Relaxed structures: P63/mmc Hf(10-10) on Pmn21 Cu2CdSiSe4(110)

4 cells of Hf(10-10) on 1 of Cu2CdSiSe4(110), with [1-210] along [001]; the film is strained by +4.3% and +3.0% in the plane and −1.7% along its normal. The learned potential PET-MAD placed the film on the substrate, for up to three pairs of terminations. DFT then relaxed up to 6 Å on each side of the interface, with the rest of the substrate held and the rest of the film rigid, and the same atoms of each slab alone.

The interface (10 Cd, 20 Cu, 40 Hf, 40 Se and 10 Si atoms), relaxed in r2SCAN+rVV10:
120
Lattice="6.5564 0 0 0 10.4746 0 0 0 51.2" pbc="T T F"
Se 2.696 9.761 6.834
Se 5.617 1.955 7.36
Cd 0.272 10.16 7.641
Cu 3.415 1.249 7.892
Se 2.519 6.276 7.954
Si 3.228 8.334 8.537
Se 5.539 8.141 8.643
Cu 0.368 6.187 8.755
Se 2.194 2.754 9.207
Si 6.462 2.562 9.38
Se 5.543 4.615 9.758
Cu 3.094 4.921 9.802
Cu 6.549 9.295 10.503
Se 2.402 9.072 10.575
Cd 3.235 1.104 11.02
Se 5.897 1.081 11.049
Cd 6.533 5.529 12.038
Se 2.626 5.514 12.055
Cu 3.278 7.798 12.438
Se 5.665 8.023 12.459
Cu 0 1.911 13.204
Se 2.387 1.969 13.422
Si 3.226 4.082 13.744
Se 5.519 3.952 13.897
Se 2.24 8.815 14.338
Si 6.504 8.686 14.491
Se 5.665 0.325 14.813
Cu 3.278 0.382 15.031
Se 2.387 4.745 15.777
Cu 0 4.97 15.798
Cd 3.255 7.239 16.197
Se 5.904 7.253 16.18
Se 2.626 1.133 17.222
Cd 6.533 1.147 17.205
Cu 3.278 3.417 17.604
Se 5.665 3.642 17.626
Cu 0 8.004 18.371
Se 2.387 8.062 18.589
Si 3.226 10.175 18.911
Se 5.519 10.046 19.064
Se 2.24 4.434 19.505
Si 6.504 4.304 19.658
Se 5.665 6.418 19.98
Cu 3.278 6.476 20.198
Se 2.387 0.363 20.944
Cu 0 0.588 20.965
Se 5.904 2.872 21.348
Cd 3.255 2.858 21.364
Se 2.626 7.226 22.389
Cd 6.533 7.24 22.372
Cu 3.278 9.51 22.771
Se 5.665 9.735 22.793
Cu 0 3.622 23.538
Se 2.387 3.68 23.756
Si 3.226 5.793 24.078
Se 5.519 5.664 24.231
Se 2.24 0.052 24.672
Si 6.504 10.398 24.825
Se 5.665 2.036 25.147
Cu 3.278 2.094 25.365
Se 2.387 6.456 26.11
Cu 0 6.681 26.132
Cd 3.399 8.858 26.294
Se 5.982 8.971 26.526
Se 2.673 2.934 27.543
Cd 6.517 3.141 27.507
Cu 3.359 5.245 28.02
Se 5.705 5.657 28.128
Se 2.501 9.562 28.642
Si 3.308 1.144 28.835
Cu 0.092 9.273 28.993
Se 5.614 1.11 29.081
Si 0.002 7.126 29.894
Se 2.118 6.05 30.084
Se 2.41 1.574 30.993
Cu 5.222 2.102 31.196
Cd 1.096 3.793 31.202
Se 4.886 4.52 31.283
Cu 0.007 8.802 31.522
Se 3.644 8.836 31.799
Hf 0.318 6.22 32.601
Hf 3.497 6.279 32.558
Hf 0.361 0.801 32.834
Hf 3.843 0.848 33.131
Hf 5.53 3.39 33.661
Hf 1.882 8.668 33.767
Hf 2.169 3.285 33.875
Hf 5.329 8.683 33.869
Hf 2.03 5.992 35.35
Hf 5.302 6.038 35.438
Hf 2.031 0.7 35.571
Hf 5.451 0.792 35.593
Hf 3.738 3.335 36.362
Hf 0.484 3.394 36.398
Hf 0.412 8.558 36.444
Hf 3.645 8.569 36.372
Hf 0.428 0.744 38.235
Hf 3.706 0.744 38.235
Hf 0.428 5.981 38.235
Hf 3.706 5.981 38.235
Hf 2.067 3.362 39.092
Hf 5.345 3.362 39.092
Hf 2.067 8.6 39.092
Hf 5.345 8.6 39.092
Hf 2.061 0.745 40.961
Hf 5.34 0.745 40.961
Hf 2.061 5.982 40.961
Hf 5.34 5.982 40.961
Hf 0.423 3.368 41.803
Hf 3.701 3.368 41.803
Hf 0.423 8.606 41.803
Hf 3.701 8.606 41.803
Hf 0.42 0.748 43.596
Hf 3.699 0.748 43.596
Hf 0.42 5.985 43.596
Hf 3.699 5.985 43.596
Hf 2.057 3.372 44.371
Hf 5.335 3.372 44.371
Hf 2.057 8.609 44.371
Hf 5.335 8.609 44.371

The slab of Pmn21 Cu2CdSiSe4(110) alone (10 Cd, 20 Cu, 40 Se and 10 Si atoms), relaxed in r2SCAN+rVV10:
80
Lattice="6.5564 0 0 0 10.4746 0 0 0 38.4" pbc="T T F"
Se 2.696 9.761 6.759
Se 5.617 1.955 7.285
Cd 0.272 10.16 7.566
Cu 3.415 1.249 7.816
Se 2.519 6.276 7.879
Si 3.228 8.334 8.461
Se 5.539 8.141 8.567
Cu 0.368 6.187 8.679
Se 2.194 2.754 9.132
Si 6.462 2.562 9.304
Se 5.543 4.615 9.682
Cu 3.094 4.921 9.727
Cu 6.549 9.295 10.428
Se 2.402 9.072 10.5
Cd 3.235 1.104 10.945
Se 5.897 1.081 10.974
Se 2.626 5.514 11.98
Cd 6.533 5.529 11.963
Cu 3.278 7.798 12.362
Se 5.665 8.023 12.384
Cu 0 1.911 13.129
Se 2.387 1.969 13.347
Si 3.226 4.082 13.669
Se 5.519 3.952 13.822
Se 2.24 8.815 14.263
Si 6.504 8.686 14.416
Se 5.665 0.325 14.738
Cu 3.278 0.382 14.956
Se 2.387 4.745 15.701
Cu 0 4.97 15.723
Cd 3.255 7.239 16.122
Se 5.904 7.253 16.105
Se 2.626 1.133 17.146
Cd 6.533 1.147 17.13
Cu 3.278 3.417 17.529
Se 5.665 3.642 17.55
Cu 0 8.004 18.296
Se 2.387 8.062 18.514
Si 3.226 10.175 18.836
Se 5.519 10.046 18.989
Se 2.24 4.434 19.43
Si 6.504 4.304 19.583
Se 5.665 6.418 19.905
Cu 3.278 6.476 20.123
Se 2.387 0.363 20.868
Cu 0 0.588 20.89
Cd 3.255 2.858 21.289
Se 5.904 2.872 21.272
Se 2.626 7.226 22.314
Cd 6.533 7.24 22.297
Cu 3.278 9.51 22.696
Se 5.665 9.735 22.717
Cu 0 3.622 23.463
Se 2.387 3.68 23.681
Si 3.226 5.793 24.003
Se 5.519 5.664 24.155
Se 2.24 0.052 24.597
Si 6.504 10.398 24.75
Se 5.665 2.036 25.072
Cu 3.278 2.094 25.29
Se 2.387 6.456 26.035
Cu 0 6.681 26.057
Cd 3.248 8.934 26.415
Se 5.879 8.946 26.412
Se 2.617 2.921 27.45
Cd 6.508 2.869 27.473
Se 5.671 5.383 27.896
Cu 3.272 5.203 27.983
Cu 6.366 9.555 28.662
Se 2.251 9.84 28.707
Si 3.167 1.419 29.105
Se 5.465 1.228 29.289
Cu 3.616 8.249 29.697
Si 6.486 6.112 29.936
Se 2.244 6.308 29.858
Se 5.77 8.177 30.489
Cu 0.133 2.717 30.608
Cd 3.554 4.283 30.811
Se 2.332 2.026 31.133
Se 5.964 4.69 31.654

The strained slab of P63/mmc Hf(10-10) alone (40 Hf atoms), relaxed in r2SCAN+rVV10:
40
Lattice="6.5564 0 0 0 10.4746 0 0 0 25.6" pbc="T T F"
Hf 0.285 0.76 7.103
Hf 3.889 0.758 7.103
Hf 0.611 5.996 7.103
Hf 3.564 5.998 7.103
Hf 2.087 3.378 7.883
Hf 5.365 3.378 7.883
Hf 2.087 8.616 7.883
Hf 5.366 8.615 7.883
Hf 2.088 0.759 9.648
Hf 5.366 5.997 9.649
Hf 5.366 0.759 9.714
Hf 2.088 5.997 9.714
Hf 0.448 3.378 10.506
Hf 3.727 3.378 10.506
Hf 0.448 8.615 10.506
Hf 3.727 8.615 10.506
Hf 0.45 0.757 12.372
Hf 3.728 0.757 12.372
Hf 0.45 5.995 12.372
Hf 3.728 5.995 12.372
Hf 2.089 3.376 13.229
Hf 5.368 3.376 13.229
Hf 2.089 8.613 13.229
Hf 5.368 8.613 13.229
Hf 2.084 0.759 15.098
Hf 5.362 0.759 15.098
Hf 2.084 5.996 15.098
Hf 5.362 5.996 15.098
Hf 0.445 3.382 15.94
Hf 3.723 3.382 15.94
Hf 0.445 8.619 15.94
Hf 3.723 8.619 15.94
Hf 0.443 0.761 17.734
Hf 3.721 0.761 17.734
Hf 0.443 5.999 17.734
Hf 3.721 5.999 17.734
Hf 2.079 3.385 18.508
Hf 5.357 3.385 18.508
Hf 2.079 8.623 18.508
Hf 5.357 8.623 18.508
